Relaxed point defects in Nb5B6 (Cmmm)

Each is one defect in a periodic cell, named by the atoms that it adds and removes. Nearby atoms may have rearranged, and its site needn't be the most stable one. Unless it was free, the lattice is the bulk crystal's, which may come from another functional.

One interstitial O atom (B12Nb10O), relaxed in r2SCAN with the lattice free:
23
Lattice="0 -0.0002 -6.5328 -3.1033 0.0009 -9.7992 -1.5561 12.3356 -0.0003" pbc="T T T"
B -3.082 1.641 -14.773
O -3.085 3.818 -13.096
B -3.088 6.859 -13.097
Nb -4.638 12.186 -13.097
Nb -3.089 5.051 -11.454
B -3.088 11.269 -11.463
B -3.082 1.642 -11.42
Nb -1.559 2.546 -9.83
B -3.089 6.929 -9.83
Nb -3.091 9.559 -9.83
B -1.532 0.78 -8.196
Nb -3.089 5.051 -8.206
Nb -1.537 7.7 -8.195
B -3.088 11.269 -8.198
Nb -1.509 2.546 -6.564
B -1.504 5.992 -6.564
Nb -3.088 9.561 -6.564
B -1.532 0.781 -4.931
Nb -1.537 7.7 -4.932
B -1.538 10.305 -4.925
B -1.574 5.989 -3.297
B -1.538 10.305 -1.67
Nb -1.536 12.163 -0.031
